Relaxed point defects in BaHfSe3 (Pnma)

Each is one defect in a periodic cell, named by the atoms that it adds and removes. Nearby atoms may have rearranged, and its site needn't be the most stable one. Unless it was free, the lattice is the bulk crystal's, which may come from another functional.

One Se vacancy (Ba12Hf12Se35, charge +2), loosely relaxed in r2SCAN:
59
Lattice="9.155 4.0216 0 0 12.0647 0 0 -4.0216 15.0065" pbc="T T T"
Se 3.04 2.932 0.016
Se 6.139 5.028 0.047
Se 3.039 11.146 0.037
Se 6.15 9.054 0.092
Se 6.174 13.061 0.082
Hf 1.295 1.013 0.431
Hf 1.501 4.999 0.91
Hf 1.503 9.051 0.911
Se 8.993 6.948 1.573
Se 8.967 11.053 1.599
Se 8.99 15.174 1.569
Ba 5.375 3.053 2.615
Ba 5.099 7.034 2.648
Ba 5.356 11.035 2.624
Se 2.606 4.896 3.198
Se 2.592 9.172 3.204
Se 7.178 9.022 4.333
Se 7.191 13.063 4.342
Se 7.174 5.056 4.36
Ba 0.656 7.022 4.893
Ba 0.489 -1.023 5.008
Ba 0.504 3.033 5.01
Se 4.328 2.99 5.887
Se 4.327 7.039 5.927
Se 4.323 11.086 5.884
Hf 6.019 0.989 6.638
Hf 6.002 5.029 6.65
Hf 6.03 9.054 6.632
Se 1.548 1.005 7.422
Se 1.555 9.046 7.43
Se 1.548 5.029 7.457
Se 7.569 11.049 7.536
Se 7.542 3.018 7.562
Se 7.544 7.044 7.573
Hf 3.081 3.016 8.38
Hf 3.078 7.043 8.387
Hf 3.081 11.063 8.378
Se 4.774 0.998 9.068
Se 4.77 5.016 9.077
Se 4.78 9.062 9.057
Ba 8.542 13.072 10.007
Ba 8.572 5.027 10.103
Ba 8.583 9.052 10.11
Se 1.986 -1.017 10.673
Se 1.997 3.01 10.682
Se 1.996 7.05 10.694
Se 6.561 3.013 11.835
Se 6.583 11.07 11.821
Se 6.602 7.028 11.856
Ba 4.048 9.045 12.344
Ba 3.966 0.994 12.405
Ba 3.976 5.036 12.408
Se 0.167 -3.013 13.261
Se 0.242 0.982 13.462
Se 0.243 5.043 13.462
Hf 7.598 3.082 14.139
Hf 7.752 7.033 14.114
Hf 7.613 10.999 14.127
Se 3.012 3.015 14.99

One Ba vacancy (Ba11Hf12Se36, charge -2), relaxed in r2SCAN:
59
Lattice="9.155 4.0216 0 0 12.0647 0 0 -4.0216 15.0065" pbc="T T T"
Se 6.158 5.031 0.075
Se 6.126 9.03 0.072
Se 6.142 13.09 0.062
Hf 1.517 5.015 0.833
Hf 1.51 1.011 0.885
Hf 1.506 9.027 0.87
Se 8.954 7.04 1.577
Se 8.929 11.064 1.581
Se 8.961 15.079 1.574
Ba 5.163 3.023 2.588
Ba 5.161 7.029 2.588
Ba 5.168 11.059 2.582
Se 2.599 0.991 3.209
Se 2.583 5.039 3.186
Se 2.592 9.049 3.198
Se 7.162 5.033 4.333
Se 7.152 9.043 4.324
Se 7.136 13.07 4.325
Ba 0.57 -1.018 4.875
Ba 0.595 3.021 4.87
Ba 0.569 7.037 4.868
Se 4.358 3.03 5.915
Se 4.376 7.036 5.937
Se 4.354 11.053 5.916
Hf 6.018 1.001 6.646
Hf 6.053 5.016 6.635
Hf 6.049 9.058 6.634
Se 1.536 1.008 7.376
Se 1.544 5.05 7.412
Se 1.551 9.028 7.404
Se 7.576 3.007 7.564
Se 7.576 7.045 7.573
Se 7.581 11.061 7.564
Hf 3.062 2.996 8.386
Hf 3.068 7.04 8.375
Hf 3.059 11.087 8.385
Se 4.754 1.004 9.05
Se 4.77 5.009 9.057
Se 4.764 9.066 9.054
Ba 8.552 5.03 10.129
Ba 8.593 9.052 10.14
Ba 8.603 13.072 10.119
Se 1.939 -0.962 10.621
Se 1.938 2.978 10.627
Se 2.053 7.034 10.705
Se 6.651 2.971 11.813
Se 6.664 11.093 11.808
Se 6.526 7.048 11.853
Ba 4.014 4.811 12.389
Ba 4.015 9.271 12.39
Se 0.253 -3.009 13.465
Se 0.206 1.019 13.457
Se 0.216 5.007 13.464
Hf 7.662 3.001 14.116
Hf 7.673 7.026 14.135
Hf 7.661 11.101 14.12
Se 3.021 7.034 14.929
Se 3.012 -1.002 14.985
Se 3.014 3.014 14.992

One Ba vacancy (Ba11Hf12Se36, charge -1, atomic moments summing to 0.7 μB), relaxed in r2SCAN:
59
Lattice="9.155 4.0216 0 0 12.0647 0 0 -4.0216 15.0065" pbc="T T T"
Se 6.182 5.034 0.102
Se 6.144 9.038 0.086
Se 6.149 13.092 0.079
Hf 1.519 5.027 0.833
Hf 1.516 1.015 0.878
Hf 1.503 9.028 0.87
Se 8.964 7.042 1.567
Se 8.937 11.066 1.57
Se 8.967 15.089 1.566
Ba 5.155 3.024 2.619
Ba 5.152 7.034 2.617
Ba 5.166 11.063 2.611
Se 2.583 0.992 3.199
Se 2.568 5.038 3.18
Se 2.576 9.057 3.19
Se 7.159 5.033 4.328
Se 7.147 9.044 4.32
Se 7.131 13.072 4.323
Ba 0.558 -1.018 4.894
Ba 0.583 3.023 4.888
Ba 0.559 7.038 4.884
Se 4.349 3.037 5.916
Se 4.364 7.033 5.934
Se 4.356 11.049 5.919
Hf 6.009 1.007 6.648
Hf 6.049 5.019 6.636
Hf 6.044 9.049 6.635
Se 1.527 1.007 7.379
Se 1.559 5.047 7.415
Se 1.557 9.032 7.409
Se 7.572 3.008 7.562
Se 7.577 7.041 7.569
Se 7.564 11.059 7.558
Hf 3.063 2.984 8.39
Hf 3.073 7.043 8.376
Hf 3.062 11.094 8.389
Se 4.766 1.001 9.061
Se 4.767 5.004 9.056
Se 4.767 9.07 9.056
Ba 8.558 5.028 10.115
Ba 8.6 9.051 10.125
Ba 8.613 13.068 10.102
Se 1.94 -0.956 10.628
Se 1.936 2.969 10.63
Se 2.055 7.033 10.709
Se 6.653 2.962 11.826
Se 6.661 11.101 11.823
Se 6.53 7.042 11.856
Ba 4.008 4.804 12.356
Ba 4.008 9.267 12.358
Se 0.251 -3.017 13.46
Se 0.211 1.021 13.454
Se 0.224 5.001 13.458
Hf 7.683 3.01 14.111
Hf 7.673 7.029 14.128
Hf 7.678 11.079 14.114
Se 3.016 7.027 14.91
Se 3.011 -0.999 14.965
Se 3.014 3.011 14.966

One Hf vacancy (Ba12Hf11Se36, charge -4), loosely relaxed in r2SCAN:
59
Lattice="9.155 4.0216 0 0 12.0647 0 0 -4.0216 15.0065" pbc="T T T"
Se 6.147 9.041 0.007
Se 6.091 13.033 0.041
Se 6.228 5.039 0.08
Hf 1.52 4.957 0.822
Hf 1.493 9.123 0.817
Se 8.948 11.05 1.519
Se 8.901 7.202 1.572
Se 8.854 14.896 1.582
Ba 5.061 2.963 2.532
Ba 5.233 7.054 2.503
Ba 5.008 11.092 2.546
Se 2.623 5.081 3.178
Se 2.599 8.983 3.178
Se 2.693 1.012 3.355
Se 7.139 5.011 4.324
Se 7.115 9.072 4.361
Se 7.136 13.055 4.356
Ba 0.677 -0.963 4.721
Ba 0.669 2.973 4.716
Ba 0.546 7.031 4.811
Se 4.383 7.032 5.938
Se 4.397 3.035 5.966
Se 4.386 11.046 5.982
Hf 6.076 1.007 6.646
Hf 6.088 5.026 6.64
Hf 6.052 9.036 6.663
Se 1.544 1.008 7.43
Se 1.543 5.027 7.391
Se 1.538 9.049 7.402
Se 7.614 3.015 7.59
Se 7.621 7.036 7.588
Se 7.596 11.057 7.61
Hf 3.066 3.02 8.346
Hf 3.069 7.045 8.358
Hf 3.066 11.056 8.363
Se 4.762 1.006 9.072
Se 4.761 5.033 9.063
Se 4.75 9.038 9.101
Ba 8.503 0.997 10.234
Ba 8.546 5.033 10.167
Ba 8.501 9.051 10.172
Se 1.977 3.027 10.65
Se 1.968 7.021 10.647
Se 1.98 -1.001 10.666
Se 6.521 7.047 11.82
Se 6.595 3.043 11.86
Se 6.523 11.016 11.893
Ba 4.045 1.04 12.45
Ba 4.002 5.007 12.437
Ba 3.81 9.046 12.638
Se 0.239 -3.043 13.4
Se 0.212 1.038 13.394
Se 0.196 4.994 13.388
Hf 7.851 2.963 14.203
Hf 7.625 7.036 14.188
Hf 7.814 11.101 14.215
Se 3.071 -0.812 14.875
Se 3.007 3.024 14.919
Se 3.033 6.852 14.874

One Hf vacancy (Ba12Hf11Se36, charge -3, atomic moments summing to 0.6 μB), relaxed in r2SCAN:
59
Lattice="9.155 4.0216 0 0 12.0647 0 0 -4.0216 15.0065" pbc="T T T"
Se 6.22 5.032 0.082
Se 6.162 9.05 0.07
Se 6.131 13.063 0.075
Hf 1.536 4.969 0.817
Hf 1.509 9.087 0.837
Se 8.961 11.055 1.526
Se 8.885 7.211 1.564
Se 8.947 14.935 1.554
Ba 5.219 7.046 2.533
Ba 5.059 2.989 2.55
Ba 5.035 11.09 2.575
Se 2.608 5.077 3.18
Se 2.607 8.99 3.187
Se 2.625 1.024 3.3
Se 7.14 5.01 4.315
Se 7.123 13.065 4.337
Se 7.112 9.077 4.352
Ba 0.645 -0.985 4.747
Ba 0.626 2.998 4.747
Ba 0.545 7.038 4.83
Se 4.383 3.03 5.949
Se 4.37 7.033 5.936
Se 4.369 11.054 5.967
Hf 6.069 1.009 6.64
Hf 6.08 5.027 6.629
Hf 6.044 9.036 6.655
Se 1.536 1.005 7.424
Se 1.539 5.029 7.403
Se 1.535 9.05 7.413
Se 7.602 3.016 7.579
Se 7.608 7.036 7.582
Se 7.582 11.058 7.597
Hf 3.061 3.015 8.345
Hf 3.069 7.047 8.363
Hf 3.061 11.059 8.37
Se 4.762 1.006 9.068
Se 4.763 5.026 9.054
Se 4.753 9.044 9.092
Ba 8.544 5.031 10.155
Ba 8.512 9.05 10.158
Ba 8.512 13.057 10.226
Se 1.973 3.015 10.648
Se 1.975 -1.003 10.672
Se 1.974 7.022 10.658
Se 6.521 7.052 11.844
Se 6.587 3.036 11.858
Se 6.534 11.008 11.891
Ba 4.039 1.017 12.434
Ba 4.002 4.991 12.407
Ba 3.826 9.046 12.627
Se 0.256 -3.037 13.425
Se 0.203 1.033 13.395
Se 0.202 4.996 13.397
Hf 7.836 2.951 14.176
Hf 7.65 7.052 14.18
Hf 7.807 11.106 14.196
Se 3.06 -0.833 14.881
Se 3.027 3.006 14.906
Se 3.089 6.824 14.881

One interstitial Se atom (Ba12Hf12Se37, charge -2), loosely relaxed in r2SCAN:
61
Lattice="9.155 4.0216 0 0 12.0647 0 0 -4.0216 15.0065" pbc="T T T"
Se 6.174 5.018 0.114
Se 6.189 13.072 0.112
Hf 1.743 9.122 0.729
Hf 1.739 0.955 0.751
Hf 1.162 5.033 0.974
Se 7.731 9.037 1.376
Se 9.124 15.077 1.507
Se 9.132 6.597 1.596
Se 9.141 11.489 1.578
Ba 5.166 3.031 2.548
Ba 5.135 7.044 2.533
Ba 5.292 11.024 2.603
Se 2.754 0.947 3.14
Se 2.732 9.107 3.131
Se 2.543 5.027 3.177
Se 7.165 5.024 4.315
Se 7.187 13.096 4.342
Se 7.239 9.03 4.517
Ba 0.646 2.972 4.847
Ba 0.633 7.074 4.849
Ba 0.647 11.062 4.786
Se 4.381 3.011 5.906
Se 4.379 7.061 5.918
Se 4.398 11.057 5.951
Hf 6.085 1.005 6.642
Hf 6.081 5.037 6.609
Hf 6.051 9.061 6.723
Se 1.539 0.979 7.379
Se 1.524 5.03 7.391
Se 1.556 9.08 7.393
Se 7.596 3.03 7.555
Se 7.589 7.003 7.614
Se 7.597 11.09 7.632
Hf 3.058 2.999 8.307
Hf 3.047 7.042 8.315
Hf 3.074 11.084 8.375
Se 4.742 5.014 9.007
Se 4.768 1.032 9.059
Se 4.752 9.038 9.096
Ba 8.528 1.049 10.173
Ba 8.449 5.006 10.193
Ba 8.52 9.041 10.176
Se 1.917 2.937 10.578
Se 1.94 7.105 10.597
Se 2.005 -0.982 10.665
Se 6.591 2.979 11.88
Se 6.596 7.048 11.878
Se 6.601 11.088 11.862
Ba 3.821 4.996 12.101
Ba 4.102 9.085 12.379
Ba 4.036 1.032 12.484
Se 0.214 -2.988 13.432
Se 0.243 0.989 13.432
Se 0.214 4.992 13.422
Hf 7.827 11.061 14.151
Hf 7.624 3.146 14.383
Hf 7.607 6.865 14.375
Se 5.647 4.982 14.517
Se 3.149 7.059 14.725
Se 3.048 -0.965 14.925
Se 2.966 2.941 14.913

One interstitial Se atom (Ba12Hf12Se37, charge -1, atomic moments summing to 0.7 μB), loosely relaxed in r2SCAN:
61
Lattice="9.155 4.0216 0 0 12.0647 0 0 -4.0216 15.0065" pbc="T T T"
Se 6.167 5.031 0.123
Se 6.181 13.071 0.107
Hf 1.734 0.933 0.774
Hf 1.71 9.108 0.764
Hf 1.174 5.019 0.936
Se 7.549 8.972 1.294
Se 9.102 15.08 1.519
Se 0.005 2.632 1.599
Se 9.122 11.419 1.592
Ba 5.16 3.032 2.563
Ba 5.094 7.009 2.605
Ba 5.283 11.052 2.662
Se 2.722 9.106 3.141
Se 2.743 0.949 3.152
Se 2.516 5.023 3.157
Se 7.172 5.026 4.31
Se 7.194 13.105 4.341
Se 7.25 9.035 4.487
Ba 0.643 -1 4.816
Ba 0.649 2.972 4.878
Ba 0.636 7.076 4.879
Se 4.375 3.017 5.906
Se 4.384 7.057 5.924
Se 4.404 11.059 5.955
Hf 6.088 1.012 6.641
Hf 6.089 5.029 6.605
Hf 6.068 9.06 6.709
Se 1.557 0.981 7.398
Se 1.543 5.035 7.405
Se 1.558 9.079 7.408
Se 7.61 3.03 7.556
Se 7.596 7.007 7.6
Se 7.602 11.091 7.619
Hf 3.075 3.002 8.316
Hf 3.062 7.052 8.327
Hf 3.086 11.076 8.386
Se 4.76 5.022 9.012
Se 4.78 1.027 9.062
Se 4.778 9.043 9.093
Ba 8.538 1.043 10.158
Ba 8.479 5.01 10.157
Ba 8.538 9.051 10.151
Se 1.927 2.945 10.592
Se 1.955 7.102 10.617
Se 2.004 -0.985 10.676
Se 6.601 7.06 11.849
Se 6.585 2.986 11.867
Se 6.602 11.086 11.867
Ba 3.82 4.994 12.094
Ba 4.087 9.087 12.371
Ba 4.026 1.017 12.469
Se 0.221 -2.991 13.437
Se 0.218 0.993 13.423
Se 0.217 4.999 13.425
Hf 7.806 11.064 14.149
Hf 7.633 3.082 14.317
Hf 7.624 6.94 14.291
Se 5.712 5.037 14.528
Se 3.154 7.039 14.746
Se 3.039 -0.971 14.922
Se 2.976 2.953 14.912

One interstitial Ba atom (Ba13Hf12Se36, charge +2), relaxed in r2SCAN:
61
Lattice="9.155 4.0216 0 0 12.0647 0 0 -4.0216 15.0065" pbc="T T T"
Se 6.106 5.033 0.045
Se 6.125 13.067 0.061
Hf 1.604 4.968 0.613
Hf 1.506 0.895 0.74
Hf 1.455 9.132 0.75
Se 9.058 6.879 1.33
Se 9.032 11.158 1.409
Se 8.925 15.083 1.507
Ba 7.441 8.949 2.432
Ba 4.66 6.809 2.599
Ba 4.802 11.259 2.617
Ba 5.252 3.028 2.665
Se 2.482 1.077 3.104
Se 2.333 4.926 3.097
Se 2.544 9.102 3.088
Se 7.111 5.224 4.273
Se 7.14 12.95 4.298
Ba 0.46 -0.987 4.859
Ba 0.765 2.918 5.148
Ba 0.817 7.176 5.075
Se 7.674 9.115 5.224
Se 4.325 3.028 5.933
Se 4.334 7.11 5.963
Se 4.354 11.02 5.965
Hf 6.062 5.045 6.643
Hf 6.066 0.99 6.651
Hf 5.895 9.068 6.936
Se 1.556 0.951 7.487
Se 7.569 3.035 7.508
Se 1.548 5.056 7.499
Se 1.557 9.101 7.524
Se 7.498 6.929 7.737
Se 7.499 11.198 7.77
Hf 3.103 3.023 8.418
Hf 3.042 7.02 8.442
Hf 3.058 11.095 8.442
Se 4.764 1.045 9.071
Se 4.757 5.019 9.062
Se 4.754 9.047 9.24
Ba 8.582 5.005 10.103
Ba 8.562 9.062 10.095
Ba 8.57 13.112 10.114
Se 1.998 -1.008 10.74
Se 1.947 3.003 10.682
Se 1.959 7.067 10.72
Se 6.517 3.022 11.726
Se 6.535 7.03 11.753
Se 6.541 11.066 11.786
Ba 4.007 1.006 12.308
Ba 3.937 5.018 12.252
Ba 4.006 9.052 12.387
Se 0.18 -3.052 13.363
Se 0.137 0.994 13.388
Se 0.18 5.05 13.37
Hf 7.609 2.942 13.982
Hf 7.618 7.1 14.007
Hf 7.596 11.069 14.066
Se 2.985 3.018 14.819
Se 3.042 7.019 14.823
Se 3.074 -1.044 14.866
Se 5.973 5.016 14.853

One interstitial Ba atom (Ba13Hf12Se36, charge +1, atomic moments summing to 0.6 μB), relaxed in r2SCAN:
61
Lattice="9.155 4.0216 0 0 12.0647 0 0 -4.0216 15.0065" pbc="T T T"
Se 6.11 5.024 0.052
Se 6.133 13.07 0.069
Hf 1.56 4.962 0.642
Hf 1.526 0.904 0.734
Hf 1.477 9.134 0.74
Se 9.044 6.843 1.349
Se 9.026 11.191 1.413
Se 8.931 15.088 1.499
Ba 7.466 8.962 2.4
Ba 4.69 6.842 2.55
Ba 5.222 3.025 2.632
Ba 4.83 11.234 2.584
Se 2.503 1.057 3.111
Se 2.366 4.937 3.113
Se 2.545 9.105 3.094
Se 7.104 5.209 4.281
Se 7.133 12.963 4.306
Ba 0.457 -0.985 4.83
Ba 0.814 7.176 5.044
Ba 0.768 2.917 5.115
Se 7.663 9.112 5.208
Se 4.325 3.027 5.938
Se 4.336 7.109 5.963
Se 4.356 11.024 5.966
Hf 6.061 5.048 6.644
Hf 6.065 0.991 6.656
Hf 5.896 9.07 6.931
Se 1.545 0.954 7.48
Se 7.57 3.036 7.516
Se 1.54 5.055 7.49
Se 1.551 9.1 7.513
Se 7.502 6.932 7.742
Se 7.5 11.194 7.775
Hf 3.095 3.022 8.416
Hf 3.036 7.02 8.434
Hf 3.053 11.099 8.435
Se 4.757 1.045 9.078
Se 4.75 5.018 9.064
Se 4.745 9.048 9.238
Ba 8.567 5.006 10.124
Ba 8.553 9.063 10.114
Ba 8.563 13.108 10.131
Se 1.993 -1.005 10.731
Se 1.941 3 10.679
Se 1.96 7.068 10.714
Se 6.51 3.014 11.739
Se 6.527 7.033 11.762
Se 6.538 11.07 11.793
Ba 3.931 5.012 12.278
Ba 3.994 0.999 12.355
Ba 4.008 9.058 12.412
Se 0.194 -3.053 13.359
Se 0.146 0.987 13.388
Se 0.185 5.049 13.368
Hf 7.617 2.934 14.001
Hf 7.622 7.104 14.026
Hf 7.609 11.069 14.082
Se 2.978 3.016 14.81
Se 5.98 5.013 14.848
Se 3.051 7.017 14.807
Se 3.073 -1.038 14.86

One interstitial Hf atom (Ba12Hf13Se36, charge +4), relaxed in r2SCAN:
61
Lattice="9.155 4.0216 0 0 12.0647 0 0 -4.0216 15.0065" pbc="T T T"
Se 6.187 5.025 0.058
Se 6.212 13.071 0.076
Se 6.098 9.052 0.175
Hf 1.827 4.999 0.654
Hf 1.595 0.864 0.808
Hf 1.601 9.203 0.812
Se 9.07 6.937 1.51
Se 9.086 11.154 1.524
Se 9.003 15.081 1.507
Hf 7.883 9.048 1.91
Ba 5.243 3.018 2.656
Ba 4.907 6.919 2.7
Ba 4.938 11.18 2.729
Se 2.516 1.076 3.143
Se 2.465 4.962 3.113
Se 2.54 9.057 3.149
Se 7.113 9.044 4.239
Se 7.168 5.088 4.277
Se 7.185 13.016 4.282
Ba 0.534 -1.003 4.906
Ba 0.646 2.976 5.033
Ba 0.673 7.075 5.011
Se 4.343 3.014 5.901
Se 4.332 7.064 5.934
Se 4.34 11.042 5.935
Hf 6.059 1.009 6.577
Hf 6.054 5.018 6.576
Hf 5.923 9.057 6.841
Se 1.577 1.001 7.438
Se 1.572 5.019 7.442
Se 7.565 3.024 7.518
Se 7.559 7.068 7.509
Se 1.57 9.061 7.452
Se 7.571 11.025 7.502
Hf 3.147 3.011 8.384
Hf 3.051 6.999 8.375
Hf 3.045 11.1 8.383
Se 4.82 0.996 9.029
Se 4.81 5.035 9.032
Se 4.782 9.043 9.11
Ba 8.604 5.027 10.04
Ba 8.562 13.079 10.024
Ba 8.614 9.048 10.054
Se 1.991 -1.013 10.689
Se 1.991 2.986 10.658
Se 1.978 7.075 10.678
Se 6.567 3.066 11.809
Se 6.571 6.999 11.814
Se 6.619 11.046 11.779
Ba 3.918 5.021 12.219
Ba 4.054 0.993 12.259
Ba 4.039 9.06 12.314
Se 0.273 -3.039 13.402
Se 0.285 5.051 13.406
Se 0.18 1.002 13.514
Hf 7.724 2.855 13.989
Hf 7.732 7.199 13.993
Hf 7.645 11.068 14.075
Se 3.112 -1.082 14.876
Se 3.087 3.067 14.867
Se 3.156 7.042 14.871

One interstitial Hf atom (Ba12Hf13Se36, charge +3, atomic moments summing to 0.7 μB), loosely relaxed in r2SCAN:
61
Lattice="9.155 4.0216 0 0 12.0647 0 0 -4.0216 15.0065" pbc="T T T"
Se 6.161 5.003 0.039
Se 6.173 13.094 0.048
Se 6.168 9.049 0.183
Hf 1.697 4.997 0.719
Hf 1.621 0.909 0.802
Hf 1.616 9.155 0.809
Se 8.979 6.77 1.538
Se 9.015 15.085 1.477
Se 8.977 11.323 1.55
Hf 8.042 9.044 1.881
Ba 5.203 3.022 2.634
Ba 4.924 6.932 2.662
Ba 4.995 11.151 2.693
Se 2.553 1.05 3.152
Se 2.426 4.981 3.159
Se 2.567 9.067 3.159
Se 7.184 9.036 4.234
Se 7.152 5.07 4.282
Se 7.169 13.04 4.291
Ba 0.535 -1.001 4.872
Ba 0.649 2.96 5.016
Ba 0.665 7.089 4.996
Se 4.344 3.016 5.909
Se 4.348 7.065 5.924
Se 4.358 11.039 5.926
Hf 6.058 1.011 6.587
Hf 6.057 5.016 6.581
Hf 5.957 9.055 6.804
Se 1.574 0.994 7.433
Se 1.575 5.021 7.436
Se 1.573 9.066 7.446
Se 7.575 3.024 7.523
Se 7.572 7.057 7.518
Se 7.579 11.034 7.512
Hf 3.141 3.007 8.385
Hf 3.06 7.004 8.366
Hf 3.057 11.098 8.375
Se 4.818 0.998 9.039
Se 4.805 5.031 9.034
Se 4.794 9.046 9.087
Ba 8.562 13.077 10.04
Ba 8.596 5.027 10.056
Ba 8.603 9.05 10.066
Se 1.994 -1.012 10.676
Se 1.986 2.989 10.657
Se 1.991 7.074 10.667
Se 6.559 3.051 11.807
Se 6.563 7.004 11.81
Se 6.611 11.057 11.773
Ba 3.927 5.015 12.25
Ba 4.026 0.992 12.324
Ba 4.043 9.068 12.327
Se 0.269 -3.04 13.388
Se 0.283 5.052 13.387
Se 0.16 1.005 13.522
Hf 7.715 2.845 14.006
Hf 7.722 7.216 14.007
Hf 7.66 11.066 14.082
Se 3.1 -1.071 14.877
Se 3.075 3.069 14.871
Se 3.152 7.034 14.863

Se in place of one Ba atom (Ba11Hf12Se37, charge +2), loosely relaxed in r2SCAN:
60
Lattice="9.155 4.0216 0 0 12.0647 0 0 -4.0216 15.0065" pbc="T T T"
Se 6.122 4.955 0.066
Se 6.135 13.142 0.073
Hf 1.539 0.987 0.909
Hf 1.587 5.025 0.937
Hf 1.554 9.057 0.905
Se 8.976 7.004 1.538
Se 8.964 11.083 1.546
Se 8.997 15.068 1.57
Ba 5.179 3.02 2.605
Ba 5.231 7.03 2.586
Ba 5.221 11.038 2.566
Se 2.64 0.99 3.199
Se 2.614 5.038 3.239
Se 2.641 9.026 3.203
Se 7.166 5.024 4.317
Se 7.179 9.046 4.324
Se 7.176 13.052 4.304
Ba 0.594 -1.021 4.851
Ba 0.587 3.007 4.858
Ba 0.617 7.033 4.93
Se 4.38 3.013 5.875
Se 4.387 11.054 5.869
Se 4.334 7.036 5.961
Hf 6.146 0.996 6.624
Hf 6.063 5.064 6.601
Hf 6.073 9.007 6.612
Se 1.573 0.996 7.432
Se 7.613 3.008 7.522
Se 7.606 7.04 7.543
Se 7.617 11.05 7.538
Se 1.581 4.958 7.584
Se 1.595 9.101 7.559
Hf 3.223 2.94 8.176
Hf 3.236 11.11 8.176
Hf 3.123 7.036 8.466
Se 4.815 0.997 9.083
Se 4.818 4.97 9.08
Se 4.815 9.09 9.084
Ba 8.231 5.019 10.057
Ba 8.47 13.017 10.129
Ba 8.424 9.093 10.152
Se 1.895 -0.92 10.652
Se 1.893 2.945 10.66
Se 2.039 7.02 10.749
Se 6.595 2.896 11.826
Se 6.574 11.109 11.847
Se 6.516 7.087 11.871
Se 2.313 1.015 12.021
Ba 4.022 9.201 12.443
Ba 4.096 4.867 12.456
Se 0.31 -3.068 13.414
Se 0.269 5.059 13.416
Se 0.109 0.997 13.492
Hf 7.641 2.735 14.115
Hf 7.67 7.292 14.149
Hf 7.706 11.093 14.086
Se 2.998 -0.973 14.938
Se 3.036 2.984 14.948
Se 6.433 5.009 14.941
Se 3.104 7.002 14.941

Se in place of one Ba atom (Ba11Hf12Se37, charge -2), loosely relaxed in r2SCAN:
60
Lattice="9.155 4.0216 0 0 12.0647 0 0 -4.0216 15.0065" pbc="T T T"
Se 3.003 7.02 0.007
Se 6.146 5.016 0.06
Se 6.111 9.033 0.07
Se 6.153 13.092 0.076
Se 3.034 2.986 0.155
Hf 1.506 1.018 0.928
Hf 1.52 5.003 0.88
Hf 1.498 9.024 0.892
Se 8.926 7.038 1.6
Se 8.921 11.052 1.595
Se 8.95 15.068 1.601
Ba 5.179 11.066 2.547
Ba 5.176 3.031 2.619
Ba 5.166 7.035 2.574
Se 2.586 5.061 3.231
Se 2.603 9.061 3.217
Se 2.6 0.977 3.252
Se 7.171 5.055 4.335
Se 7.163 9.065 4.318
Se 7.152 13.08 4.309
Ba 0.596 3.046 4.85
Ba 0.562 -1.006 4.863
Ba 0.584 7.068 4.872
Se 4.382 3.07 5.903
Se 4.381 7.071 5.935
Se 4.396 11.073 5.855
Hf 6.084 1.075 6.631
Hf 6.04 5.055 6.62
Hf 6.1 9.048 6.633
Se 1.56 1.039 7.316
Se 1.562 5.097 7.386
Se 1.562 9.098 7.442
Se 7.593 3.041 7.569
Se 7.602 7.066 7.565
Se 7.589 11.093 7.555
Hf 3.213 11.132 8.188
Hf 3.042 3.022 8.341
Hf 3.077 7.071 8.381
Se 4.773 1.045 9.001
Se 4.77 5.035 9.043
Se 4.793 9.101 9.035
Ba 8.507 5.065 10.13
Ba 8.598 9.061 10.131
Ba 8.509 13.04 10.173
Se 1.87 -1.022 10.44
Se 1.899 3.019 10.552
Se 2.046 7.047 10.697
Se 6.64 2.983 11.822
Se 6.718 11.045 11.827
Se 6.54 7.033 11.854
Se 3.179 0.081 12.033
Ba 3.981 4.779 12.396
Ba 4.019 9.203 12.464
Se 0.272 -2.99 13.472
Se 0.183 1.008 13.502
Se 0.242 4.993 13.479
Hf 7.66 3.002 14.129
Hf 7.682 7.022 14.141
Hf 7.683 11.099 14.133
Se 3.008 7.026 14.965

Se in place of one Ba atom (Ba11Hf12Se37, charge -4), loosely relaxed in r2SCAN:
60
Lattice="9.155 4.0216 0 0 12.0647 0 0 -4.0216 15.0065" pbc="T T T"
Se 3.175 7.365 0.142
Se 6.174 9.056 0.107
Se 6.198 13.063 0.083
Hf 1.991 4.974 0.208
Se 6.24 5.029 0.165
Se 3.238 2.613 0.265
Hf 1.468 9.06 0.928
Hf 1.49 0.947 0.965
Se 9.134 7.139 1.433
Se 9.074 10.983 1.459
Se 8.887 15.06 1.65
Ba 5.128 11.059 2.539
Ba 5.173 7.062 2.621
Ba 5.243 2.997 2.67
Se 2.714 5.028 2.931
Se 2.552 0.907 3.339
Se 2.567 9.103 3.287
Se 7.158 9.066 4.321
Se 7.2 5.079 4.357
Se 7.149 12.996 4.36
Ba 0.681 3.084 4.725
Ba 0.668 6.976 4.727
Ba 0.512 -1.037 4.907
Se 4.366 3.042 5.897
Se 4.373 7.033 5.927
Se 4.362 11.046 5.898
Hf 6.048 5.033 6.636
Hf 6.056 9.06 6.631
Hf 6 0.989 6.658
Se 1.501 1.03 7.319
Se 1.533 5.064 7.353
Se 1.514 8.994 7.353
Se 7.549 3.001 7.577
Se 7.572 7.061 7.567
Se 7.57 11.056 7.571
Hf 3.015 2.996 8.347
Hf 3.019 11.088 8.327
Hf 3.034 7.052 8.362
Se 4.7 0.997 9.047
Se 4.74 5.009 9.038
Se 4.728 9.081 9.038
Ba 8.457 5.053 10.116
Ba 8.574 13.046 10.121
Ba 8.543 9.062 10.167
Se 1.811 -0.972 10.487
Se 1.85 3.009 10.532
Se 2.047 7.04 10.689
Se 6.672 2.947 11.81
Se 6.694 11.105 11.834
Se 6.47 7.084 11.859
Ba 4.004 4.695 12.408
Ba 3.948 9.519 12.43
Se 3.391 0.881 13.087
Se 0.09 1.022 13.321
Se 0.276 -3.034 13.474
Se 0.249 5.036 13.458
Hf 7.699 7.029 14.143
Hf 7.691 2.99 14.152
Hf 7.694 11.097 14.156
Se 3.003 7.029 14.956
